Relaxed structures: amorphous Y61Al39 oxide

A learned potential made each cell by melting and quenching, and DFT then relaxed it at 0 K.

A cell of the glass, with its volume free (Al16O60Y24), relaxed in r2SCAN+rVV10:
100
Lattice="10.9733 0 0 0 10.9733 0 0 0 10.9733" pbc="T T T"
O 5.897 7.48 0.032
Y 9.243 6.229 0.34
O 4.455 9.926 0.298
O 3.154 6.494 0.49
O 1.717 8.767 0.609
Al 5.924 5.854 0.675
O 0.914 1.793 0.793
O 10.799 4.849 1.073
Al 9.391 9.735 1.082
Y 2.075 10.925 1.199
Y 3.925 3.683 1.339
O 7.445 5.042 1.264
Y 6.302 9.446 1.395
O 9.696 8.01 1.456
O 3.732 1.498 1.616
Y 9.907 1.657 1.87
O 8.164 10.75 1.924
O 10.834 10.471 1.968
O 4.95 5.565 2.136
Al 3.872 6.944 2.083
O 2.294 4.619 2.545
O 5.749 2.95 2.594
Al 0.529 4.505 2.652
Al 7.175 4.034 2.801
O 5.143 8.074 2.752
Y 0.572 8.312 2.76
Al 4.801 1.477 3.014
O 8.507 2.972 3.078
O 5.486 10.842 3.222
O 2.686 7.469 3.272
O 2.146 10.269 3.285
O 0.09 3.085 3.55
O 0.155 5.999 3.631
O 9.67 0.965 4.076
Y 3.894 9.393 4.116
Y 7.631 0.162 4.155
O 6.851 5.023 4.218
O 7.648 8.862 4.335
O 4.081 2.03 4.523
Al 9.588 2.739 4.599
Y 2.514 5.759 4.614
Y 6.398 7.124 4.635
O 10.769 9.012 4.565
Y 0.585 0.068 4.652
Al 10.454 5.533 5.192
O 6.891 2.008 5.392
Y 5.476 3.676 5.368
O 9.266 4.311 5.416
O 4.521 5.905 5.536
O 3.507 10.533 5.941
O 0.992 5.026 5.952
O 5.081 8.562 6.009
Y 9.084 8.688 6.045
Al 3.562 1.478 6.12
O 10.281 2.084 6.276
O 2.469 7.442 6.278
O 8.316 10.865 6.287
O 1.818 1.274 6.393
O 9.996 6.656 6.455
O 7.263 7.036 6.701
Al 4.156 7.215 6.723
O 3.459 3.275 6.801
O 10.958 10.279 6.824
Al 9.775 0.561 6.95
Y 1.187 3.222 7.098
Al 4.943 10.066 7.077
Y 8.142 5.097 7.224
O 4.829 0.985 7.333
Y 7.014 1.479 7.514
O 6.159 4.047 7.463
Y 0.883 6.837 7.649
Y 1.965 10.42 7.77
O 6.375 10.11 8.216
O 8.928 8.655 8.279
O 8.582 3.192 8.398
O 4.567 6.8 8.388
O 3.902 9.603 8.438
O 1.956 5.18 8.535
Y 4.22 4.504 8.566
O 9.208 0.638 8.673
Y 6.931 7.858 8.802
O 1.555 8.553 8.907
O 0.382 2.613 9.108
Al 9.67 2.226 9.377
Al 8.945 9.968 9.382
O 7.97 5.835 9.473
O 6.189 1.915 9.619
Y 4.709 0.424 9.668
O 2.429 0.662 9.677
O 0.016 6.819 10.032
Y 3.636 8.204 10.117
Al 1.641 2.129 10.24
Y 7.288 3.624 10.196
Al 0.519 8.512 10.327
O 2.815 3.437 10.358
O 10.373 9.86 10.427
O 5.298 4.587 10.591
Y 1.513 5.288 10.7
O 7.887 9.429 10.694
O 9.014 2.433 10.961

A cell of the glass, with its volume free (Al15O60Y25), relaxed in r2SCAN+rVV10:
100
Lattice="10.9268 0 0 0 10.9268 0 0 0 10.9268" pbc="T T T"
O 4.506 5.135 0.103
Y 1.333 7.332 0.057
Y 6.045 10.479 0.072
Y 0.231 10.568 0.059
Y 0.558 3.096 0.337
O 10.039 1.434 0.534
O 1.608 5.072 0.496
O 8.251 10.201 0.485
O 10.499 8.393 0.842
O 5.239 8.467 0.77
O 3.929 0.178 0.884
O 7.749 6.997 0.865
Y 8.303 4.872 1.113
O 4.799 2.8 1.476
O 7.688 2.582 1.646
O 2.591 7.112 1.889
Al 3.644 1.493 2.026
O 1.915 1.952 2.041
O 10.219 4.333 2.247
Y 4.412 5.72 2.215
Y 3.579 9.076 2.223
O 6.392 10.69 2.34
Y 8.62 0.582 2.378
Y 7.038 8.444 2.401
O 0.553 10.301 2.386
Al 6.251 3.047 2.544
Al 10.508 8.779 2.591
O 6.531 4.803 2.671
Y 1.274 5.41 2.701
Al 0.931 0.936 3.12
O 5.072 7.566 3.119
O 9.002 9.418 3.247
O 0.202 7.339 3.397
O 3.946 0.485 3.465
O 10.338 1.741 3.535
O 3.223 4.701 3.643
Al 10.13 3.466 3.799
Al 5.803 0.459 3.899
O 5.648 2.332 4.003
O 7.404 7.607 4.42
O 2.896 8.818 4.382
O 7.581 0.667 4.465
O 0.556 4.372 4.538
O 1.47 0.692 4.744
O 8.658 3.576 4.712
Y 7.533 5.478 4.679
O 5.53 9.969 4.975
Y 1.469 7.498 5.186
Y 5.058 7.713 5.265
Y 4.298 3.645 5.427
Y 7.901 9.628 5.497
Y 3.293 10.605 5.581
O 5.673 5.413 5.698
Al 0.255 1.021 5.953
Y 8.064 2.007 6.158
Al 1.044 4.22 6.203
O 3.185 6.695 6.166
O 9.683 0.123 6.264
O 0.194 2.681 6.589
O 3.727 1.515 6.674
O 8.344 5.66 6.738
O 6.137 2.99 6.768
O 2.629 3.958 6.882
O 6.644 8.15 6.877
O 0.433 5.713 6.959
O 0.833 8.508 6.982
O 9.208 8.576 7.144
O 1.088 0.157 7.275
O 4.237 8.873 7.279
Al 8.084 7.285 7.39
O 6.736 10.904 7.351
Al 10.573 9.836 7.457
Al 3.629 7.284 7.737
Y 6.581 4.79 7.887
Al 5.853 9.425 7.941
Al 0.684 7.106 8.012
Y 5.331 1.471 8.144
Y 2.016 2.008 8.081
O 8.437 3.046 8.182
Y 9.895 4.694 8.501
O 4.785 6.176 8.507
O 2.267 6.999 8.863
O 7.819 6.562 8.998
O 0.994 3.677 9.159
O 10.259 9.882 9.188
O 4.478 10.606 9.202
O 4.101 3.032 9.337
Y 2.935 4.855 9.44
O 10.574 6.837 9.376
O 6.642 8.915 9.451
O 1.828 0.996 10.08
Y 8.863 8.391 10.126
O 6.19 1.707 10.234
Y 8.297 2.223 10.249
O 6.794 4.268 10.309
Y 5.962 6.889 10.328
Al 3.112 10.714 10.301
O 9.576 4.02 10.529
Al 5.275 3.346 10.697
O 2.21 9.319 10.881

A cell of the glass, with its volume free (Al16O60Y24), relaxed in r2SCAN+rVV10:
100
Lattice="10.9519 0 0 0 10.9519 0 0 0 10.9519" pbc="T T T"
O 1.46 5.662 0.217
O 5.86 5.542 0.348
O 10.028 8.226 0.251
Y 2.275 9.211 0.456
O 5.935 10.844 0.481
Al 4.279 0.423 0.577
O 3.697 2.064 0.641
O 10.882 2.117 0.567
O 0.522 10.391 0.578
Y 1.804 3.543 0.947
Y 3.499 6.37 0.914
O 8.604 5.882 0.955
O 7.058 2.653 1.056
Y 8.975 3.709 1.196
Al 10.629 0.626 1.442
Y 5.194 3.583 1.4
O 8.917 0.216 1.491
Al 6.985 6.051 1.644
Y 8.408 8.966 1.642
Y 10.827 6.599 1.863
O 1.795 7.681 1.922
O 3.55 10.454 1.896
O 10.95 4.287 2.144
O 3.432 4.684 2.351
O 6.859 7.468 2.63
O 6.477 4.823 2.849
O 1.792 2.591 2.898
O 4.106 7.476 3.045
O 10.921 0.979 3.146
O 9.73 8.043 3.079
Y 5.4 9.281 3.104
O 9.083 2.781 3.307
Al 10.916 2.827 3.272
O 7.497 9.836 3.488
Y 2.524 0.584 3.578
Y 8.7 0.621 3.842
O 8.986 5.478 4.14
O 0.896 6.061 4.142
Y 2.465 4.242 4.237
Y 2.224 7.774 4.155
O 1.34 9.813 4.16
O 6.892 1.65 4.441
Y 5.207 6.102 4.356
O 4.564 10.834 4.477
Y 8.259 7.584 4.609
Y 7.445 3.79 4.667
O 0.258 3.561 4.92
O 4.759 3.869 4.86
Al 10.499 5.235 4.945
O 5.817 8.15 5.111
O 2.715 2.077 5.254
Al 5.885 0.598 5.381
Al 0.166 9.637 5.465
O 3.286 6.13 5.61
O 10.333 0.247 5.901
O 6.877 5.792 5.863
O 9.732 8.637 5.944
Al 4.101 2.787 6.061
O 6.97 10.405 6.217
Y 0.782 1.925 6.471
O 1.408 8.831 6.497
O 10.166 5.626 6.611
Al 5.97 8.99 6.621
O 5.216 1.617 6.736
O 7.623 3.075 6.871
O 3.264 3.748 7.289
Al 3.309 5.54 7.303
Al 6.485 6.28 7.49
Y 0.113 7.407 7.619
O 4.634 9.389 7.644
Y 8.839 10.469 7.552
O 6.895 7.982 7.787
O 2.127 1.09 7.921
Al 6.526 2.136 7.867
O 10.396 2.504 7.944
Y 2.617 9.975 8.048
Y 9.078 4.224 8.061
O 4.87 5.847 8.12
O 1.892 6.016 8.215
O 7.185 0.676 8.633
O 9.6 8.767 8.705
O 7.248 5.432 8.865
O 5.649 3.072 9.098
Y 3.351 2.45 9.207
O 10.339 5.774 9.267
O 1.208 8.968 9.386
O 9.94 0.304 9.547
Al 1.047 5.19 9.531
Al 5.49 4.847 9.581
Al 10.549 2.107 9.691
O 1.218 3.369 9.67
Y 5.534 9.253 9.742
Y 8.566 7.11 9.873
O 8.977 2.979 10.031
O 3.621 10.794 9.996
Al 10.606 9.571 10.083
O 3.857 4.432 10.4
Y 7.699 1.076 10.732
O 4.046 8.087 10.701
O 7.203 8.424 10.82

A cell of the glass, with its volume free (Al15O60Y25), relaxed in r2SCAN+rVV10:
100
Lattice="10.8637 0 0 0 10.8637 0 0 0 10.8637" pbc="T T T"
O 4.809 9.726 0.006
O 0.87 1.517 0.238
O 4.335 7.154 0.173
O 6.198 4.068 0.416
O 2.007 9.083 0.398
O 10.634 7.667 0.723
Al 3.654 8.653 0.766
Y 7.213 10.693 0.789
Al 5.072 2.754 1.036
O 8.991 1.368 1.098
Y 10.738 5.425 1.078
Y 6.055 6.106 1.173
O 4.028 1.161 1.32
Y 8.08 3.32 1.382
O 6.898 8.556 1.629
O 2.089 6.016 1.743
Y 10.639 0.123 1.754
Y 2.176 2.531 1.819
O 8.282 5.699 1.844
O 6.516 1.835 1.937
Y 1.205 8.005 2.313
O 4.359 3.682 2.448
O 0.115 3.547 2.523
O 3.567 8.582 2.513
O 1.759 0.398 2.641
O 10.52 6.404 3.198
O 5.839 6.584 3.246
O 8.005 10.706 3.175
Al 6.489 8.22 3.333
Y 3.906 10.637 3.338
Al 8.783 6.404 3.393
O 10.597 9.33 3.375
Al 7.23 1.392 3.6
O 8.346 2.912 3.624
Y 3.718 6.512 3.729
Al 10.106 2.783 3.834
O 10.549 1.107 3.989
O 8.16 8.012 3.972
O 2.834 2.03 4.091
Al 4.027 3.31 4.103
Al 8.996 9.577 4.055
O 5.569 0.959 4.239
Al 1.476 0.874 4.411
O 1.889 7.4 4.576
O 5.45 8.939 4.571
O 2.977 4.626 4.66
Y 0.719 5.485 4.904
O 8.505 5.653 4.919
O 2.475 10.311 4.999
O 5.342 3.31 5.351
O 10.541 3.416 5.462
O 7.648 1.617 5.627
Y 0.694 8.957 5.582
Al 5.871 1.621 5.829
O 9.382 9.683 5.781
Y 7.846 3.923 5.88
O 4.323 6.593 5.881
Al 5.254 8.099 6.13
O 1.022 1.17 6.164
O 0.05 6.964 6.445
Y 9.662 0.886 6.592
Y 8.686 7.307 6.64
Al 1.129 2.935 6.705
Y 3.998 4.418 6.869
O 1.607 4.765 6.941
O 6.639 7.743 7.131
Y 3.105 0.021 7.206
O 5.315 0.841 7.271
O 2.834 2.549 7.341
Y 2.553 7.153 7.334
O 4.229 8.845 7.393
O 8.678 5.18 7.494
O 1.632 9.175 7.542
O 6.494 3.235 7.821
O 0.081 2.773 8.166
O 8.052 0.804 8.448
O 10.339 10.736 8.407
Al 6.419 1.563 8.51
Y 10.751 5.223 8.54
O 3.993 5.81 8.527
O 9.334 8.285 8.63
Al 8.75 9.979 8.967
O 1.43 6.838 9.182
Y 5.565 8.166 9.164
O 3.041 0.511 9.335
Y 7.435 4.731 9.262
Y 2.065 2.478 9.463
Y 0.617 8.909 9.557
O 7.214 9.463 9.724
Y 9.857 1.608 9.882
O 9.416 5.777 10.142
O 6.817 6.651 10.069
O 5.774 1.349 10.158
O 8.659 3.289 10.16
O 1.032 4.348 10.323
Y 2.877 5.584 10.469
Al 4.259 0.474 10.557
O 9.459 10.062 10.741
Y 8.626 7.731 10.778
O 3.534 3.322 10.853

A cell of the glass, with its volume free (Al16O60Y24), relaxed in r2SCAN+rVV10:
100
Lattice="10.938 0 0 0 10.938 0 0 0 10.938" pbc="T T T"
O 10.326 1.846 0.109
Y 5.655 5.371 0.05
O 4.879 7.498 0.066
Al 0.751 9.615 0.156
O 4.47 1.419 0.258
O 7.687 1.484 0.587
Al 8.441 7.709 0.59
O 1.429 8.087 0.598
Al 3.268 0.243 0.72
Al 0.859 2.513 0.86
O 7.717 9.334 0.894
O 6.68 3.655 1.09
O 7.2 6.637 1.311
O 1.521 4.193 1.408
O 2.104 1.339 1.502
O 10.587 10.072 1.456
Y 8.992 3.145 1.744
Y 6.022 0.93 1.795
Y 5.701 8.454 1.75
O 4.255 10.234 1.845
O 9.375 7.564 2.049
Y 3.478 3.248 2.135
O 4.774 4.979 2.427
O 0.003 2.512 2.498
Y 0.573 7.784 2.559
O 9.597 5.023 2.729
Al 6.223 3.885 2.812
Al 8.262 6.259 2.837
Y 0.669 0.437 3.125
O 5.216 2.379 3.168
Y 8.637 9.559 3.193
O 6.539 10.466 3.409
O 7.715 2.714 3.507
O 7.173 5.101 3.618
O 4.82 7.869 3.632
O 1.472 6.268 3.681
O 1.805 9.436 3.667
Y 0.521 4.252 3.811
O 9.634 0.29 3.943
O 7.619 7.642 4.125
O 2.746 3.785 4.183
Y 3.614 5.904 4.19
Y 3.974 9.9 4.317
O 10.118 8.324 4.437
Al 8.135 4.088 4.831
O 1.167 1.398 4.954
Al 6.015 7.531 4.964
Y 6.545 1.473 5.07
O 9.758 3.426 5.438
O 8.873 5.652 5.448
O 4.573 0.721 5.55
Al 9.022 7.39 5.51
O 5.434 6.008 5.561
Y 1.067 8.513 5.668
Y 10.068 1.141 5.919
O 2.877 7.203 5.889
O 6.878 3.486 5.978
O 5.337 8.716 6.121
Y 2.35 2.63 6.219
O 2.91 9.885 6.329
O 7.988 0.608 6.443
O 0.992 4.533 6.356
Al 10.207 5.07 6.507
O 10.584 6.98 6.699
O 10.795 9.981 6.827
O 8.038 7.998 6.855
Al 3.678 8.362 7.084
Al 4.355 0.088 7.248
Y 5.783 4.829 7.327
O 3.695 4.036 7.545
Y 2.283 5.875 7.6
O 0.404 1.69 7.663
O 3.087 1.2 7.868
Al 7.406 0.597 8.077
O 5.705 0.988 8.056
O 4.33 6.944 8.142
O 1.914 8.292 8.069
O 9.634 4.847 8.162
Y 6.314 8.251 8.237
Y 9.75 8.559 8.16
Y 1.472 10.672 8.172
O 4.4 9.544 8.38
O 7.844 9.968 8.886
O 6.924 6.074 8.959
O 8.315 1.761 9.084
Y 10.355 2.918 9.082
Y 4.181 2.513 9.275
O 6.083 3.575 9.382
Al 8.585 5.579 9.375
O 1.972 5.987 9.743
O 10.731 9.913 9.66
O 9.106 7.192 9.995
Y 3.038 7.979 9.966
O 1.442 3.097 10.082
Al 7.386 2.854 10.319
O 8.686 4.146 10.464
O 2.291 10.331 10.476
Y 8.993 0.001 10.667
Al 2.127 4.606 10.725
O 3.812 4.17 10.88

A cell of the glass, with its volume free (Al16O60Y24), relaxed in r2SCAN+rVV10:
100
Lattice="10.9316 0 0 0 10.9316 0 0 0 10.9316" pbc="T T T"
Y 9.478 0.72 0.011
O 1.238 7.774 0.445
Y 2.251 2.624 0.533
O 1.856 5.219 0.49
Y 4.246 5.361 0.465
Y 6.492 8.569 0.475
O 6.022 4.142 0.696
O 3.184 9.528 0.862
Y 9.944 8.239 1.041
O 8.234 10.055 1.034
O 8.621 2.889 1.092
O 5.62 1.008 1.542
O 0.296 3.396 1.503
O 9.896 5.996 1.612
O 3.78 7.097 1.642
Al 2.279 8.258 1.872
O 3.642 3.514 1.978
O 10.141 0.949 2.149
O 2.141 1.093 2.296
Al 9.852 2.689 2.33
Y 3.952 10.805 2.316
O 0.893 9.551 2.375
Y 5.852 3.026 2.54
Y 0.895 5.381 2.489
O 6.455 7.553 2.474
Al 4.815 7.312 3.081
O 9.182 8.383 3.114
Al 0.635 0.292 3.153
O 1.692 7.244 3.324
Y 8.388 10.537 3.275
Y 8.275 6.39 3.6
O 4.111 8.876 3.565
O 7.363 1.675 3.706
O 7.154 4.4 3.655
Y 2.831 2.575 3.895
O 9.631 3.335 3.946
O 4.441 6.039 4.21
O 1.644 4.348 4.293
Y 0.087 8.429 4.444
O 10.268 10.56 4.366
O 4.854 2.941 4.507
Al 7.976 3.113 4.529
O 4.054 0.347 4.586
O 0.963 1.585 4.551
O 10.237 6.354 4.921
Al 3.575 9.624 5.072
O 1.848 9.801 5.098
Y 2.488 6.191 5.267
O 7.4 10.494 5.336
Y 5.85 1.172 5.506
O 7.209 6.251 5.503
Y 0.106 3.353 5.72
Y 5.475 4.725 5.7
O 7.1 3.02 6.105
Y 0.557 0.163 6.266
O 9.466 1.493 6.48
O 1.253 7.693 6.498
O 3.881 8.666 6.544
Al 8.661 10.828 6.469
O 9.248 4.454 6.937
O 1.407 4.813 6.945
O 3.865 5.748 6.872
Al 7.944 5.727 6.944
O 9.86 9.571 6.858
Y 10.745 6.258 7.245
O 1.104 1.971 7.324
O 3.949 3.228 7.265
Al 2.332 8.746 7.405
O 5.186 0.445 7.507
Y 8.235 2.65 7.982
Al 2.886 4.501 7.974
O 6.531 5.509 8.001
O 2.001 10.385 7.983
O 7.911 0.076 8.138
O 8.721 6.826 8.075
Y 3.354 1.449 8.211
Y 4.796 7.143 8.245
O 6.561 8.627 8.325
Al 6.24 10.341 8.422
Y 8.831 8.897 8.703
Al 0.642 2.249 8.972
O 2.527 8.015 9.027
O 1.983 3.343 9.295
O 9.941 2.643 9.429
O 3.319 5.637 9.371
O 0.258 6.155 9.388
Al 7.419 6.278 9.502
O 8.208 4.734 9.948
O 7.004 2.059 9.984
Al 1.829 6.564 10.094
O 5.866 10.407 10.145
O 10.312 9.698 10.181
Y 1.644 9.815 10.235
O 0.933 1.054 10.27
O 3.977 1.596 10.306
O 5.804 6.74 10.268
O 8.267 7.582 10.531
Al 5.621 1.116 10.712
Y 10.303 4.695 10.733
Al 7.427 3.509 10.907
